Relaxed point defects in Li6CdGe3Te2Se4S4 (P1)

Each is one defect in a periodic cell, named by the atoms that it adds and removes. Nearby atoms may have rearranged, and its site needn't be the most stable one. Unless it was free, the lattice is the bulk crystal's, which may come from another functional.

One S vacancy (Cd3Ge9Li18S11Se12Te6, charge +2), loosely relaxed in r2SCAN:
59
Lattice="-8.179 5.72 0.069 1.9452 2.8366 10.1874 8.1627 11.4169 -0.0977" pbc="T T T"
S 6.289 12.608 -0.075
S -1.874 12.639 0.009
Se -4.101 4.104 1.858
Li -2.258 8.25 1.905
Se -4.196 9.833 1.913
Se 4.067 9.773 1.904
Li -2.166 2.491 1.961
Li -2.145 13.898 1.994
Te -0.123 4.333 2.056
Ge 2.077 8.53 2.08
Te -0.093 9.984 2.072
Ge 2.09 14.249 2.07
Te -0.077 15.723 2.094
Ge -6.165 8.538 2.185
Cd -4.102 11.395 4.046
Cd -4.139 5.513 4.083
Se 1.921 7.269 4.071
Cd 4.26 11.368 4.061
Li 0.096 11.768 4.095
Se 2.145 13.042 4.086
Se -6.156 7.268 4.162
Se -2.042 7.33 4.235
Se 6.259 13.07 4.158
Se -1.994 12.944 4.293
Li 8.125 11.49 4.417
Li -0.091 5.758 4.47
S -0.214 4.249 6.237
Ge -2.725 8.236 6.205
Ge 6.166 14.354 6.173
S -0.165 15.591 6.216
Se 4.133 15.638 6.247
Li 1.682 2.85 6.333
Li 2.321 8.436 6.257
Se 4.236 9.93 6.272
Se -4.217 9.95 6.325
Ge -1.951 14.317 6.266
Li 1.884 14.375 6.306
Li 4.09 11.908 7.924
S -2.025 12.881 7.949
S 6.164 12.964 7.87
S -2.072 7.267 7.962
Li 3.987 17.455 8.044
Li 4.007 6.214 8.096
Li -0.054 5.58 8.235
S 1.847 7.265 8.245
Li -0.112 17.09 8.176
S 1.974 12.974 8.27
S 1.922 18.61 8.265
Li -0.012 11.717 8.594
Li 6.373 13.985 9.949
Li -1.912 8.452 10.021
Ge 1.867 8.557 10.023
Te 4.07 10.015 10.035
Li -1.868 14.088 9.97
Ge 10.019 14.189 9.951
Ge 1.881 14.262 10.031
S 0.048 9.797 10.135
Te 4.113 15.645 10.09
Te -4.157 10.015 10.156

One S vacancy (Cd3Ge9Li18S11Se12Te6, charge -2), loosely relaxed in r2SCAN:
59
Lattice="-8.179 5.72 0.069 1.9452 2.8366 10.1874 8.1627 11.4169 -0.0977" pbc="T T T"
S 6.168 12.656 -0.059
Te 2.079 12.869 0.022
Se -3.059 5.152 1.831
Li -2.227 2.744 1.915
Se 4.015 9.797 1.893
Li -2.207 13.898 1.93
Te -0.059 4.329 2.047
Li -2.319 7.638 1.988
Ge 2.107 8.404 2.011
Se -3.94 9.613 1.954
Te -0.187 9.742 1.953
Te -0.204 15.709 2.116
Ge -6.098 8.589 2.241
Ge 2.262 14.381 2.319
Se 2.067 7.171 4.039
Cd -3.97 11.276 4.087
Cd 4.019 11.414 4.067
Se 6.082 13.079 4.093
Cd -3.922 5.794 4.2
Se -6.159 7.228 4.213
Se 1.802 12.802 4.17
Se -1.953 12.97 4.24
Li 8.028 11.536 4.322
Li -0.011 5.7 4.446
Se -1.803 7.411 4.426
Li -0.132 11.24 4.39
Ge 6.12 8.642 6.128
Ge 6.105 14.336 6.134
S -0.233 4.174 6.248
Se 4.079 9.862 6.195
Li 1.834 14.309 6.223
S -0.246 15.635 6.182
Se 4.085 15.641 6.201
Li 1.834 8.519 6.279
Li 1.821 2.879 6.35
Ge -1.966 8.68 6.378
Se -4.031 9.899 6.351
S -0.145 9.953 6.423
Li -0.095 11.886 7.761
S 6.096 12.935 7.836
S -2.125 13.015 7.949
Li 3.999 6.12 7.955
Li 4.066 11.747 7.967
Li 4.002 17.517 8.033
S -2.041 7.246 8.05
Li 8.042 11.371 8.119
Li -0.086 5.659 8.222
S 1.895 7.129 8.215
S 1.982 12.935 8.226
S 1.861 18.657 8.325
Li -2.102 8.485 9.943
Ge 1.601 8.65 9.867
Li 6.218 14.045 9.917
Te 4.174 9.859 10.03
Ge 1.91 14.207 10.033
Li -1.801 13.979 10.088
Ge 9.91 14.215 10.05
Te -4.251 10.025 10.192
S 0.074 15.419 10.16

One Se vacancy (Cd3Ge9Li18S12Se11Te6, charge +2), loosely relaxed in r2SCAN:
59
Lattice="-8.179 5.72 0.069 1.9452 2.8366 10.1874 8.1627 11.4169 -0.0977" pbc="T T T"
S -1.88 6.973 0.046
S 6.286 12.589 -0.036
Se -4.131 9.811 1.919
Se 4.056 9.766 1.898
Li -2.093 13.948 1.937
Li -2.204 2.479 1.995
Se -4.14 4.088 1.964
Te -0.11 4.287 2.043
Li -2.088 8.306 1.953
Ge 2.021 8.582 2.039
Te -0.088 10.099 2.038
Ge 2.057 14.196 2.092
Te -0.06 15.745 2.108
Ge -6.129 8.548 2.167
Cd 4.078 6.05 3.568
Se 1.881 7.314 4.047
Cd 4.209 11.377 4.07
Se 2.029 12.936 4.069
Cd -4.134 5.53 4.195
Se -6.099 7.366 4.206
Se -1.935 12.961 4.245
Se 6.244 13.056 4.185
Se -2.061 7.326 4.266
Li -0.092 5.715 4.357
Li 0.012 11.453 4.414
Li 8.159 11.515 4.422
Se 4.156 9.891 6.247
Ge -2.016 14.333 6.238
Ge 6.103 14.35 6.187
S -0.21 15.59 6.203
Li 1.394 2.8 6.344
S -0.336 4.337 6.256
Ge -1.442 8.228 6.265
Li 2.001 8.628 6.301
S -0.119 9.891 6.264
Li 1.785 14.279 6.274
Se 4.031 15.559 6.28
Li 4.067 11.889 7.898
S -2.059 12.865 7.893
S 6.158 12.958 7.881
Li 4.003 17.521 7.87
S -2.064 7.256 8.04
Li -0.104 17.101 8.157
S 1.95 18.679 8.239
Li -0.092 5.577 8.343
Li 3.974 6.396 8.255
S 1.812 7.244 8.271
Li -0.08 11.413 8.299
S 1.909 12.903 8.252
Li -1.81 14.037 9.92
Ge 1.856 8.563 10.025
Te 4.072 9.997 10.038
Li 6.322 14.007 9.959
Ge 10.03 14.196 9.972
Ge 1.863 14.267 9.951
Te 4.083 15.712 10.029
Li -1.806 8.39 10.106
Te -4.106 9.973 10.131
S 0.06 15.5 10.148

One Se vacancy (Cd3Ge9Li18S12Se11Te6, charge -2), loosely relaxed in r2SCAN:
59
Lattice="-8.179 5.72 0.069 1.9452 2.8366 10.1874 8.1627 11.4169 -0.0977" pbc="T T T"
S 6.262 12.709 -0.06
Ge -0.105 5.868 0.012
S -1.939 7.083 0.007
Se 4.032 9.831 1.762
Se -4.123 4.191 1.859
Li -2.15 8.354 1.948
Li -2.252 13.888 1.907
Li -2.123 2.626 2.005
Te -0.091 10.155 1.956
Ge 2.088 14.279 1.988
Te -0.105 15.746 2.025
Se -4.112 9.932 2.073
Ge -6.068 8.641 2.213
Te -0.021 4.434 2.278
Ge 2.067 8.455 2.408
Cd 4.156 11.256 3.96
Se 2.059 13.015 3.966
Cd -3.839 5.761 4.091
Se -1.646 7.201 4.064
Se -6.058 7.365 4.216
Se -2.03 12.89 4.202
Se 6.118 13.016 4.169
Li 0.048 11.524 4.351
Li 8.142 11.571 4.352
Li 0.233 5.699 4.733
Cd -3.532 10.678 4.763
Se 2.472 5.665 5.815
Ge -1.882 8.874 5.881
S 0.192 9.802 5.989
Se 4.032 9.732 6.134
S -0.315 15.614 6.126
Ge -2.074 14.247 6.16
Ge 5.922 14.296 6.19
Li 1.733 14.37 6.173
Se 3.944 15.679 6.15
Li 1.706 3.28 6.302
Li 1.957 8.178 6.321
S -0.495 4.163 6.368
S -2.107 7.532 7.708
Li -4.119 6.317 7.867
Li 3.824 6.287 7.866
Li 3.881 11.694 7.887
S -2.093 12.832 7.873
S 5.914 12.892 7.889
Li -0.043 11.286 7.997
Li 7.981 11.467 7.991
Li -0.238 5.876 8.128
S 1.852 12.988 8.143
S 1.894 18.833 8.164
S 1.813 7.278 8.586
Li -1.828 8.441 9.847
Li -1.899 14.058 9.936
Li 6.292 14.095 9.884
Ge 1.784 14.282 9.918
Te 4.032 15.803 9.915
Ge 1.848 2.906 10.019
S 0.001 15.579 10.007
Te -4.126 10.091 10.136
Te 4.036 10.074 10.141

One Se vacancy (Cd3Ge9Li18S12Se11Te6, charge +1, atomic moments summing to 0.6 μB), loosely relaxed in r2SCAN:
59
Lattice="-8.179 5.72 0.069 1.9452 2.8366 10.1874 8.1627 11.4169 -0.0977" pbc="T T T"
S 6.292 12.579 -0.07
Li -2.078 8.247 1.947
Se -4.012 9.831 1.921
Se 4.093 9.764 1.891
Li -2.081 13.921 1.93
Li -2.211 2.437 1.978
Se -4.117 4.071 1.985
Ge 2.029 8.599 2.038
Te -0.131 10.081 2.031
Te -0.305 4.368 2.052
Ge 2.045 14.217 2.094
Te -0.09 15.754 2.1
Ge -6.136 8.587 2.214
Cd 4.083 6.05 3.531
Cd 4.22 11.38 4.049
Se 1.89 7.315 4.054
Se 2.028 12.926 4.066
Cd -4.137 5.542 4.208
Se 6.259 13.046 4.19
Se -6.087 7.31 4.3
Se -2.046 7.328 4.294
Se -1.933 12.968 4.26
Li -0.087 5.722 4.367
Li 0.006 11.449 4.394
Li 8.189 11.513 4.423
Se 4.152 9.901 6.231
Ge -2.021 14.341 6.24
Ge 6.112 14.337 6.194
S -0.209 15.589 6.199
S -0.326 4.321 6.263
Ge -1.44 8.248 6.286
Li 2.008 8.61 6.301
S -0.094 9.899 6.253
Li 1.793 14.28 6.261
Se 4.049 15.543 6.284
Li 1.402 2.771 6.351
Li 4.063 11.854 7.929
S -2.071 12.886 7.904
S 6.151 12.94 7.887
Li 4.013 17.515 7.871
S -2.039 7.244 8.056
Li -0.095 17.112 8.13
S 1.917 12.914 8.243
S 1.939 18.64 8.227
Li -0.067 5.583 8.336
Li 3.97 6.396 8.311
S 1.809 7.254 8.279
Li -0.083 11.455 8.25
Li -1.793 14.05 9.946
Ge 10.058 14.204 9.936
Ge 1.775 8.573 10.047
Li 6.33 14.003 9.96
Ge 1.851 14.274 9.952
Te 4.082 15.699 10.046
Li -1.816 8.399 10.126
Te -4.103 9.947 10.092
S 0.016 9.88 10.142
Te 4.041 9.974 10.059
S 0.068 15.541 10.1

One Se vacancy (Cd3Ge9Li18S12Se11Te6, charge -1, atomic moments summing to 0.6 μB), loosely relaxed in r2SCAN:
59
Lattice="-8.179 5.72 0.069 1.9452 2.8366 10.1874 8.1627 11.4169 -0.0977" pbc="T T T"
S 6.239 12.692 -0.032
Se -4.124 4.187 1.848
Se 4.021 9.813 1.784
Li -2.121 8.378 1.909
Li -2.251 13.895 1.89
Li -2.137 2.621 2.02
Se -4.123 9.896 1.981
Te -0.083 10.165 1.952
Ge 2.081 14.275 1.988
Te -0.112 15.743 2.039
Ge -6.102 8.624 2.206
Te -0.036 4.442 2.266
Ge 2.048 8.452 2.405
Cd 4.182 11.269 3.958
Se 2.088 13.028 3.977
Cd -3.912 5.715 4.082
Se -1.698 7.214 4.055
Se -6.067 7.378 4.217
Se -1.938 12.909 4.193
Se 6.136 13.036 4.182
Li 0.113 11.52 4.327
Cd -3.645 10.923 4.436
Li 8.137 11.569 4.363
Li 0.303 5.702 4.719
Se 2.555 5.563 5.858
Ge -1.748 8.725 5.939
S 0.19 9.812 6.018
Se 4.034 9.728 6.128
S -0.321 15.619 6.135
Ge -2.071 14.255 6.176
Ge 5.928 14.32 6.195
Li 1.723 14.373 6.181
Se 3.935 15.682 6.163
Li 1.658 3.237 6.318
Li 2.02 8.139 6.317
S -0.506 4.223 6.375
S -2.146 7.521 7.751
Li -4.181 6.289 7.877
Li 3.841 6.275 7.907
Li 3.895 11.714 7.882
S -2.089 12.83 7.873
S 5.925 12.916 7.888
Li 7.965 11.47 7.995
Li -0.037 11.342 8.053
S 1.858 12.994 8.144
S 1.863 18.822 8.178
Li -0.192 5.758 8.269
S 1.795 7.27 8.564
Li -1.84 8.467 9.895
Li -1.904 14.1 9.892
Li 6.272 14.078 9.909
Ge 1.784 14.299 9.91
Te 4.031 15.803 9.915
Ge 1.826 2.889 10.035
S 0 15.59 10.001
Te -4.15 10.088 10.135
Te 4.031 10.088 10.132
Ge 1.844 8.706 10.176
S 0.009 9.918 10.185

One Te vacancy (Cd3Ge9Li18S12Se12Te5, charge +2), loosely relaxed in r2SCAN:
59
Lattice="-8.179 5.72 0.069 1.9452 2.8366 10.1874 8.1627 11.4169 -0.0977" pbc="T T T"
S 6.308 12.623 -0.081
S -1.83 7.004 0.036
S -1.917 12.678 0.006
Se 4.025 9.845 1.942
Li -2.17 2.492 1.965
Se -4.141 4.066 1.967
Li -2.279 8.235 2.002
Se -4.175 9.882 1.957
Li -2.073 14.034 1.97
Te -0.086 4.297 2.114
Ge 2.549 8.12 2.149
Ge 2.024 14.263 2.102
Te -0.068 15.799 2.087
Ge -6.111 8.505 2.179
Se 1.909 12.802 3.95
Cd -3.983 5.687 4.15
Se 2.014 7.22 4.139
Se -6.142 7.269 4.165
Se -1.923 7.361 4.249
Cd 4.187 11.41 4.23
Se 6.222 13.032 4.161
Se -2.043 13.051 4.224
Cd -3.958 11.242 4.263
Li 8.141 11.513 4.442
Li -0.092 5.744 4.473
Li -0.192 11.488 4.519
Li 1.822 14.273 6.072
Ge 6.157 14.372 6.147
S -0.196 4.21 6.24
S -0.211 9.893 6.209
S -0.198 15.593 6.226
Se 4.08 15.581 6.197
Li 1.809 2.878 6.328
Ge -2.008 8.6 6.299
Se 4.115 9.869 6.332
Ge -2.012 14.327 6.265
Li 1.83 8.662 6.378
Se -4.07 9.827 6.411
Li 4.043 11.974 7.823
Li 4.015 6.147 7.928
Li -4.105 6.182 7.913
S -2.061 12.92 7.946
S 6.111 12.974 7.852
S -2.014 7.225 8.006
Li 8.006 11.48 8.012
Li -0.114 5.656 8.214
Li -0.214 11.326 8.171
S 1.856 12.949 8.243
S 1.889 7.215 8.299
S 1.91 18.593 8.28
Ge 1.841 14.642 9.521
Li 6.426 13.981 9.893
Ge 1.9 2.817 10.019
Li -1.806 8.372 10.037
Te 4.033 10.059 10.015
Li -1.87 14.021 9.969
Te 4.092 15.694 10.032
Ge 1.827 8.474 10.069
Te -4.083 10.012 10.126

One Te vacancy (Cd3Ge9Li18S12Se12Te5, charge -2), loosely relaxed in r2SCAN:
59
Lattice="-8.179 5.72 0.069 1.9452 2.8366 10.1874 8.1627 11.4169 -0.0977" pbc="T T T"
S -1.886 6.936 0.018
S -1.858 12.678 0.018
Ge -5.966 8.208 1.789
Li -2.177 2.556 1.869
Se 4.039 9.794 1.893
Te -0.075 15.869 1.921
Se -4.181 4.179 1.977
Li -2.177 8.244 1.998
Se -4.076 9.843 1.976
Li -2.073 14.012 1.986
Te 0.009 4.203 2.081
Ge 2.071 8.5 2.118
Te -0.078 10.014 2.094
Ge 1.97 14.326 2.111
Se 1.994 7.23 4.101
Se -6.192 7.339 4.103
Cd -4.027 11.299 4.146
Cd 4.155 11.396 4.077
Se 1.988 12.984 4.081
Se 6.206 13.039 4.129
Cd -4.134 5.743 4.208
Se -1.971 7.31 4.305
Se -1.995 13.018 4.278
Li -0.073 5.713 4.414
Li -0.007 17.192 4.377
Li -0.057 11.497 4.485
Ge 6.139 14.332 6.148
Se 4.083 9.87 6.245
S -0.254 15.641 6.225
Se 4.104 15.602 6.237
Li 1.803 2.829 6.262
S -0.228 4.21 6.252
Ge -2.022 8.625 6.301
S -0.204 9.908 6.269
Ge -2.031 14.339 6.266
Li 1.813 14.37 6.29
Li 1.813 8.561 6.351
Se -4.055 9.899 6.405
Li 4.001 11.834 7.93
S 6.066 12.937 7.857
Li 3.946 17.591 7.888
Li 4.071 6.117 7.984
S -2.087 7.27 8.037
S -2.05 12.979 8.018
Li 8.054 11.426 8.102
S 1.805 18.541 8.12
Li -0.105 11.405 8.23
Li -0.161 5.592 8.314
S 1.925 7.146 8.342
S 1.896 12.955 8.275
Ge -6.005 8.803 9.759
Li 6.369 14.033 9.906
Ge 1.885 14.273 10.033
Li -1.911 8.424 10.054
Ge 1.831 8.446 10.125
Te 4.045 9.974 10.08
Li -1.806 14.069 10.104
S 8.226 15.401 10.105
Te 4.09 15.721 10.087

One Te vacancy (Cd3Ge9Li18S12Se12Te5, charge +1, atomic moments summing to 0.6 μB), loosely relaxed in r2SCAN:
59
Lattice="-8.179 5.72 0.069 1.9452 2.8366 10.1874 8.1627 11.4169 -0.0977" pbc="T T T"
S -1.828 7.009 0.047
Se 4.052 9.792 1.913
Li -2.142 2.5 1.964
Se -4.152 4.052 1.959
Li -2.234 8.239 2.012
Se -4.154 9.85 1.959
Li -2.15 13.972 1.978
Te -0.081 4.322 2.112
Ge 2.007 14.245 2.082
Te -0.107 15.763 2.075
Ge -6.124 8.534 2.181
Ge 2.058 8.516 2.243
Se 1.938 12.797 3.938
Cd -3.976 5.69 4.137
Cd 4.224 11.34 4.092
Se 2.059 7.183 4.188
Se -6.15 7.258 4.152
Cd -3.989 11.312 4.223
Se -1.971 13.017 4.227
Se 6.221 13.036 4.165
Se -1.907 7.343 4.257
Li 8.13 11.501 4.416
Li -0.015 5.776 4.501
Li -0.14 11.436 4.512
Li 1.832 14.262 6.061
S -0.188 9.88 6.237
Ge -2.007 14.329 6.245
Ge 6.15 14.358 6.156
S -0.181 15.595 6.217
Se 4.077 15.586 6.187
Li 1.826 2.891 6.311
S -0.204 4.202 6.252
Ge -1.993 8.597 6.298
Li 1.86 8.594 6.332
Se 4.14 9.873 6.267
Se -4.044 9.839 6.381
Li -4.108 6.168 7.923
Li 4.023 6.163 7.917
Li 4.059 11.841 7.913
S 6.086 12.983 7.878
S -2.019 7.221 8.013
Li 7.991 11.486 8.006
S -2.051 12.947 7.954
Li -0.085 5.682 8.212
Li -0.212 11.332 8.187
S 1.875 12.927 8.22
S 1.909 7.234 8.322
S 1.909 18.603 8.266
Ge 1.837 14.61 9.505
Ge 1.9 2.813 10.02
Li -1.786 8.373 10.042
Li -1.926 14.044 9.996
Li 6.423 13.963 9.957
Te 4.08 15.672 10.027
Ge 1.897 8.547 10.064
Te -4.078 10.011 10.132
Te 4.043 10.063 10.118
S 8.26 15.467 10.092
S 0.026 15.497 10.163

One Te vacancy (Cd3Ge9Li18S12Se12Te5, charge -1, atomic moments summing to 0.6 μB), loosely relaxed in r2SCAN:
59
Lattice="-8.179 5.72 0.069 1.9452 2.8366 10.1874 8.1627 11.4169 -0.0977" pbc="T T T"
S 6.257 12.645 -0.076
Ge -6.049 8.18 1.787
Li -2.189 2.61 1.937
Se -4.138 9.779 1.93
Se 4.04 9.799 1.888
Se -4.197 4.208 1.961
Li -2.178 8.246 1.982
Li -2.161 13.929 1.98
Te 0.001 4.226 2.087
Ge 2.067 8.499 2.105
Te -0.073 10.024 2.084
Ge 2.021 14.283 2.1
Te -0.11 15.77 2.057
Se 2.006 7.238 4.089
Se -6.206 7.323 4.107
Cd -4.048 11.264 4.104
Cd 4.159 11.369 4.09
Se 2.004 12.98 4.069
Se 6.188 13.044 4.142
Cd -4.118 5.76 4.213
Se -1.961 7.319 4.286
Se -2.003 12.997 4.275
Li -0.06 5.735 4.414
Li 8.153 11.517 4.37
Li -0.055 11.498 4.481
S -0.222 4.22 6.241
Ge 6.142 14.351 6.153
S -0.239 15.633 6.21
Se 4.101 15.613 6.24
Li 1.818 2.889 6.258
Ge -2.01 8.639 6.277
Li 1.82 8.567 6.346
S -0.192 9.912 6.253
Se 4.094 9.869 6.258
Ge -2.027 14.336 6.257
Li 1.817 14.362 6.286
Se -4.053 9.895 6.391
Li 4.089 6.169 7.9
Li 4.037 11.842 7.928
S 6.11 12.955 7.863
Li -4.164 6.183 7.988
S -2.068 7.286 8.019
S -2.025 12.978 8.001
Li 8.048 11.397 8.095
Li -0.145 5.664 8.237
Li -0.086 11.403 8.214
S 1.854 18.627 8.202
S 1.942 7.145 8.333
S 1.921 12.947 8.263
Li 6.337 14.031 9.926
Ge 1.924 2.885 9.962
Li -1.84 8.426 10.027
Ge 1.885 14.248 10.024
Ge 1.852 8.453 10.109
Te 4.066 9.974 10.064
Li -1.803 14.053 10.087
Te 4.087 15.732 10.059
S 0.095 9.789 10.191
S 0.097 15.51 10.175

One Li vacancy (Cd3Ge9Li17S12Se12Te6, charge -1), loosely relaxed in r2SCAN:
59
Lattice="-8.179 5.72 0.069 1.9452 2.8366 10.1874 8.1627 11.4169 -0.0977" pbc="T T T"
S -1.876 12.638 -0.004
S -1.821 6.943 0.099
Se 3.974 9.802 1.879
Li -2.15 2.541 1.963
Se -4.135 4.123 1.978
Se -4.074 9.712 1.974
Te -0.231 9.883 2.03
Li -2.216 13.928 1.959
Te -0.063 4.316 2.077
Ge 1.99 8.5 2.092
Ge 2.065 14.238 2.093
Te -0.107 15.734 2.059
Ge -6.087 8.548 2.192
Cd -3.929 5.786 4.139
Se 2.007 7.227 4.076
Cd -4.03 11.309 4.117
Cd 4.133 11.354 4.086
Se 1.963 12.94 4.056
Se -6.182 7.253 4.165
Se -1.949 7.504 4.181
Se -1.982 13.01 4.25
Se 6.183 13.021 4.154
Li -0.13 5.853 4.444
Li -0.091 11.404 4.386
Li 8.106 11.49 4.376
Ge 6.141 14.361 6.146
S -0.217 4.225 6.196
S -0.216 15.626 6.207
Se 4.112 15.641 6.183
Li 1.845 2.938 6.289
Ge -1.989 8.639 6.255
Li 1.817 8.616 6.281
S -0.191 9.946 6.266
Se 4.119 9.87 6.255
Ge -2.011 14.325 6.251
Li 1.832 14.339 6.28
Se -4.052 9.905 6.352
Li 4.061 6.147 7.921
Li 4.049 11.842 7.937
S 6.125 12.976 7.862
Li -4.117 6.165 8
S -2.031 7.262 7.983
S -2.034 12.966 7.979
Li 8.056 11.376 8.113
Li -0.112 5.689 8.181
S 1.919 7.192 8.242
S 1.9 18.65 8.241
Li -0.086 11.368 8.27
S 1.928 12.942 8.257
Li 6.324 14.049 9.939
Ge 1.888 2.817 10.026
Li -1.782 8.394 10.024
Ge 1.845 8.514 9.99
Te -4.101 10.008 10.144
Te 4.104 9.952 10.054
Li -1.831 14.012 10.08
Ge 1.855 14.186 10.067
S 8.242 15.472 10.099
Te 4.064 15.699 10.056

One Cd vacancy (Cd2Ge9Li18S12Se12Te6, charge -2), loosely relaxed in r2SCAN:
59
Lattice="-8.179 5.72 0.069 1.9452 2.8366 10.1874 8.1627 11.4169 -0.0977" pbc="T T T"
S -1.914 12.673 0.029
Li -2.154 2.544 1.937
Se 3.994 9.84 1.859
Se -4.167 4.111 1.98
Te -0.049 4.293 2.048
Li -2.215 8.2 1.982
Se -4.138 9.768 1.997
Te -0.153 15.708 2.047
Ge -6.043 8.502 2.122
Te -0.128 10.023 2.106
Li -2.277 13.862 2.095
Ge 2.025 14.231 2.108
Ge 2.039 8.486 2.178
Se 2.181 7.187 4.043
Se -6.192 7.212 4.113
Cd 4.128 11.332 4.093
Se 1.949 12.946 4.077
Se 6.173 13.031 4.142
Cd -3.985 5.718 4.177
Se -1.899 7.295 4.284
Li 0.082 5.829 4.438
Li 8.098 11.487 4.351
Se -2.172 12.993 4.373
Li -0.231 11.539 4.521
Ge 6.178 14.351 6.148
S -0.157 4.175 6.192
Li 1.857 8.601 6.181
S -0.19 9.891 6.25
Ge -1.982 14.356 6.224
Se 4.124 15.605 6.231
S -0.186 15.696 6.229
Li 1.947 2.898 6.268
Ge -2.042 8.642 6.305
Se -4.015 9.867 6.295
Se 4.13 9.948 6.303
Li 1.811 14.363 6.284
Li 4.136 6.193 7.706
Li 4.029 11.888 7.943
S 6.124 12.984 7.877
Li -4.107 6.204 7.981
S -1.965 7.177 7.987
S -1.995 13.05 8.02
Li 8.032 11.378 8.13
Li -0.039 5.67 8.161
S 1.969 7.223 8.229
Li -0.145 11.397 8.189
S 1.859 18.588 8.221
S 1.891 12.964 8.278
Li 6.301 14.077 9.938
Ge 10.043 14.203 9.89
Li -1.859 8.347 10.001
Ge 1.895 8.509 9.997
Te -4.134 10.01 10.044
Te 4.061 10.025 10.074
Li -1.884 14.03 10.128
Ge 1.81 14.236 10.059
S 8.241 15.462 10.076
Te 4.029 15.726 10.052
S 0.084 9.745 10.192

One Cd vacancy (Cd2Ge9Li18S12Se12Te6, charge -1, atomic moments summing to 0.6 μB), loosely relaxed in r2SCAN:
59
Lattice="-8.179 5.72 0.069 1.9452 2.8366 10.1874 8.1627 11.4169 -0.0977" pbc="T T T"
S -1.916 12.684 0.012
Li -2.166 2.531 1.938
Se 4 9.843 1.875
Se -4.172 4.104 1.977
Te -0.063 4.3 2.046
Li -2.211 8.213 1.962
Se -4.14 9.785 2.008
Ge -6.055 8.537 2.107
Te -0.135 10.029 2.102
Li -2.333 13.818 2.088
Ge 2.021 14.223 2.109
Te -0.174 15.675 2.053
Ge 2.039 8.499 2.177
Se 2.216 7.187 4.04
Se -6.185 7.217 4.078
Cd 4.119 11.354 4.101
Se 1.935 12.953 4.087
Se 6.173 13.035 4.142
Cd -3.986 5.7 4.172
Se -1.895 7.303 4.268
Li 8.09 11.493 4.339
Li 0.101 5.825 4.436
Se -2.202 12.933 4.424
Li -0.197 11.511 4.512
Ge 6.178 14.352 6.146
Li 1.92 2.919 6.212
S -0.163 4.192 6.189
Li 1.89 8.584 6.19
Se 4.126 15.608 6.231
S -0.214 15.663 6.197
Ge -1.938 8.616 6.279
Se -3.935 9.916 6.319
S -0.137 9.897 6.254
Se 4.118 9.948 6.312
Ge -2.02 14.367 6.276
Li 1.817 14.366 6.288
Li 4.108 6.246 7.768
Li 4.03 11.914 7.946
S 6.136 12.979 7.867
Li -4.11 6.169 7.992
S -1.984 7.199 7.978
S -2.008 13.033 8.042
Li 8.041 11.379 8.103
Li -0.047 5.659 8.165
S 1.949 7.221 8.245
Li -0.121 11.406 8.207
S 1.878 18.612 8.187
S 1.886 12.968 8.273
Li 6.296 14.061 9.935
Ge 10.007 14.176 9.894
Li -1.84 8.335 10.014
Ge 1.894 8.53 10.003
Te -4.149 9.954 10.053
Te 4.065 10.043 10.065
Li -1.885 14.052 10.139
Ge 1.809 14.245 10.05
S 8.227 15.457 10.07
Te 4.034 15.717 10.052
S 0.075 9.755 10.183

One Ge vacancy (Cd3Ge8Li18S12Se12Te6, charge -4), loosely relaxed in r2SCAN:
59
Lattice="-8.179 5.72 0.069 1.9452 2.8366 10.1874 8.1627 11.4169 -0.0977" pbc="T T T"
S 6.355 12.699 -0.018
Ge -8.007 5.959 0.132
Te -5.995 7.465 0.485
Li -3.007 7.788 1.826
Se -3.497 10.199 1.778
Se -4.152 4.054 1.92
Se 4.112 9.789 1.869
Li -2.162 13.877 1.892
Li -2.103 2.591 1.994
Te -0.629 9.922 1.964
Te -0.278 4.483 2.079
Ge 1.914 8.72 2.131
Ge 2.023 14.209 2.058
Te -0.088 15.732 2.151
Cd -4.085 11.397 4.006
Cd 4.262 11.359 4.019
Se 2.013 12.896 4.036
Se 1.987 7.277 4.086
Se 6.403 12.92 4.124
Cd -3.986 5.477 4.213
Se -2.037 7.305 4.156
Li -0.132 11.454 4.279
Se -2.021 13.046 4.26
Li -0.068 5.784 4.417
Li 0.041 17.032 4.524
Se 2.136 17.718 5.431
Ge -2.088 8.655 6.148
S -0.255 9.928 6.092
S -0.021 4.147 6.223
Ge 6.056 8.583 6.208
Se 4.053 9.942 6.241
Se -4.081 9.971 6.25
Ge 6.419 14.158 6.196
Li 1.889 14.51 6.198
S -0.312 15.515 6.243
Li 1.791 8.615 6.278
Se 4.408 15.326 6.264
Li -6.201 8.552 6.502
Li -4.27 6.221 7.539
S -2.101 7.226 7.829
S 6.395 12.776 7.921
Li 0.319 17.241 7.928
Li -0.179 11.481 8.047
Li 4.134 11.878 7.988
S -2.177 12.956 8.013
Li -0.064 5.688 8.204
Li 3.954 6.008 8.213
S 1.913 12.986 8.18
S 1.854 7.295 8.292
S 2.139 18.868 8.515
Li -2.135 8.488 9.841
S -0.146 9.89 9.927
Li 6.494 14.002 9.943
Li -1.803 14.347 9.884
S 0.145 15.74 9.927
Ge 1.743 14.24 9.986
Te 4.03 15.624 10.045
Ge 1.64 8.587 10.095
Te 3.933 10.043 10.125
